Relaxed structures: In3AsS3

In In3AsS3, every As atom was replaced by P or Sb. Each began in the structure of In3AsS3, and the atoms and the lattice relaxed within its symmetry.

In3AsS3 (Cm), relaxed in r2SCAN (our DFT code):
{"group": "Cm", "cell": {"a": 13.766, "b": 4.081, "c": 7.133, "beta": 100.66}, "sites": [["As", "2a", 0.4188, 0, 0.8086], ["In", "2a", 0.0033, 0, 0.0018], ["In", "2a", 0.225, 0, 0.7659], ["In", "2a", 0.4884, 0, 0.4942], ["S", "2a", 0.1731, 0.5, 0.5541], ["S", "2a", 0.181, 0, 0.0769], ["S", "2a", 0.4278, 0.5, 0.301]]}

In3PS3 (Cm), relaxed in r2SCAN (our DFT code):
{"group": "Cm", "cell": {"a": 13.517, "b": 4.034, "c": 7.035, "beta": 100.31}, "sites": [["In", "2a", 0.0003, 0, 0.9979], ["In", "2a", 0.2292, 0, 0.7661], ["In", "2a", 0.4878, 0, 0.498], ["P", "2a", 0.4206, 0, 0.81], ["S", "2a", 0.1754, 0.5, 0.5498], ["S", "2a", 0.1807, 0, 0.0784], ["S", "2a", 0.4233, 0.5, 0.3023]]}

In3PS3 (Cm), relaxed in PBEsol (our DFT code):
{"group": "Cm", "cell": {"a": 13.405, "b": 4.001, "c": 6.972, "beta": 100.42}, "sites": [["In", "2a", 0.0012, 0, 0.0001], ["In", "2a", 0.2286, 0, 0.7662], ["In", "2a", 0.4879, 0, 0.497], ["P", "2a", 0.4209, 0, 0.8105], ["S", "2a", 0.1764, 0.5, 0.5448], ["S", "2a", 0.1829, 0, 0.0835], ["S", "2a", 0.4196, 0.5, 0.3004]]}

In3PS3 (Cm), relaxed in HSE06 (our DFT code):
{"group": "Cm", "cell": {"a": 13.562, "b": 4.036, "c": 7.061, "beta": 99.85}, "sites": [["In", "2a", 0.2291, 0, 0.7651], ["In", "2a", 0.4891, 0, 0.4999], ["In", "2a", 0.499, 0.5, 0.996], ["P", "2a", 0.4199, 0, 0.8097], ["S", "2a", 0.1755, 0.5, 0.5528], ["S", "2a", 0.1781, 0, 0.0734], ["S", "2a", 0.4268, 0.5, 0.3056]]}

In3PS3 (Cm), relaxed in AM05 (SIESTA):
{"group": "Cm", "cell": {"a": 13.54, "b": 4.032, "c": 7.05, "beta": 99.71}, "sites": [["In", "2a", 0.2283, 0, 0.7652], ["In", "2a", 0.4899, 0, 0.4995], ["In", "2a", 0.4999, 0.5, 0.9989], ["P", "2a", 0.4203, 0, 0.8111], ["S", "2a", 0.1777, 0.5, 0.5437], ["S", "2a", 0.1805, 0, 0.08], ["S", "2a", 0.4208, 0.5, 0.3041]]}

In3SbS3 (Cm), relaxed in PBEsol (our DFT code):
{"group": "Cm", "cell": {"a": 14.333, "b": 4.156, "c": 7.315, "beta": 101.37}, "sites": [["In", "2a", 0.0098, 0, 0.0099], ["In", "2a", 0.2153, 0, 0.766], ["In", "2a", 0.491, 0, 0.4869], ["S", "2a", 0.1686, 0.5, 0.562], ["S", "2a", 0.1807, 0, 0.0745], ["S", "2a", 0.4377, 0.5, 0.2983], ["Sb", "2a", 0.4142, 0, 0.805]]}

In3SbS3 (Cm), relaxed in HSE06 (our DFT code):
{"group": "Cm", "cell": {"a": 14.452, "b": 4.197, "c": 7.386, "beta": 100.58}, "sites": [["In", "2a", 0.0067, 0, 0.0066], ["In", "2a", 0.2161, 0, 0.764], ["In", "2a", 0.4929, 0, 0.4897], ["S", "2a", 0.1685, 0.5, 0.5673], ["S", "2a", 0.1757, 0, 0.0649], ["S", "2a", 0.4436, 0.5, 0.305], ["Sb", "2a", 0.4138, 0, 0.805]]}

In3SbS3 (Cm), relaxed in AM05 (SIESTA):
{"group": "Cm", "cell": {"a": 14.46, "b": 4.197, "c": 7.394, "beta": 100.17}, "sites": [["In", "2a", 0.0071, 0, 0.009], ["In", "2a", 0.2153, 0, 0.7638], ["In", "2a", 0.4942, 0, 0.4903], ["S", "2a", 0.171, 0.5, 0.559], ["S", "2a", 0.1772, 0, 0.0694], ["S", "2a", 0.4385, 0.5, 0.3043], ["Sb", "2a", 0.4141, 0, 0.8068]]}

In3PS3 (Cm), held on the lattice of In3AsS3, relaxed in r2SCAN (our DFT code):
{"group": "Cm", "cell": {"a": 13.765, "b": 4.082, "c": 7.132, "beta": 100.67}, "sites": [["In", "2a", 0.2292, 0, 0.7662], ["In", "2a", 0.4886, 0, 0.5015], ["In", "2a", 0.4993, 0.5, 0.9945], ["P", "2a", 0.4192, 0, 0.8089], ["S", "2a", 0.1738, 0.5, 0.5561], ["S", "2a", 0.1775, 0, 0.0709], ["S", "2a", 0.4296, 0.5, 0.3044]]}

In3PS3 (Cm), held on the lattice of In3AsS3, relaxed in PBEsol (our DFT code):
{"group": "Cm", "cell": {"a": 13.675, "b": 4.049, "c": 7.079, "beta": 100.78}, "sites": [["In", "2a", 0.0001, 0, 0.9959], ["In", "2a", 0.2286, 0, 0.7665], ["In", "2a", 0.4888, 0, 0.5011], ["P", "2a", 0.4193, 0, 0.8093], ["S", "2a", 0.1746, 0.5, 0.5521], ["S", "2a", 0.1791, 0, 0.0751], ["S", "2a", 0.4269, 0.5, 0.3026]]}

In3PS3 (Cm), held on the lattice of In3AsS3, relaxed in HSE06 (our DFT code):
{"group": "Cm", "cell": {"a": 13.822, "b": 4.084, "c": 7.166, "beta": 100.06}, "sites": [["In", "2a", 0.229, 0, 0.7651], ["In", "2a", 0.4902, 0, 0.5035], ["In", "2a", 0.4978, 0.5, 0.9925], ["P", "2a", 0.4185, 0, 0.8087], ["S", "2a", 0.174, 0.5, 0.5593], ["S", "2a", 0.1744, 0, 0.0653], ["S", "2a", 0.4336, 0.5, 0.3082]]}

In3PS3 (Cm), held on the lattice of In3AsS3, relaxed in AM05 (SIESTA):
{"group": "Cm", "cell": {"a": 13.82, "b": 4.084, "c": 7.164, "beta": 99.83}, "sites": [["In", "2a", 0.2283, 0, 0.765], ["In", "2a", 0.4911, 0, 0.5037], ["In", "2a", 0.4984, 0.5, 0.9949], ["P", "2a", 0.4188, 0, 0.8102], ["S", "2a", 0.1762, 0.5, 0.5506], ["S", "2a", 0.1764, 0, 0.071], ["S", "2a", 0.4281, 0.5, 0.3072]]}
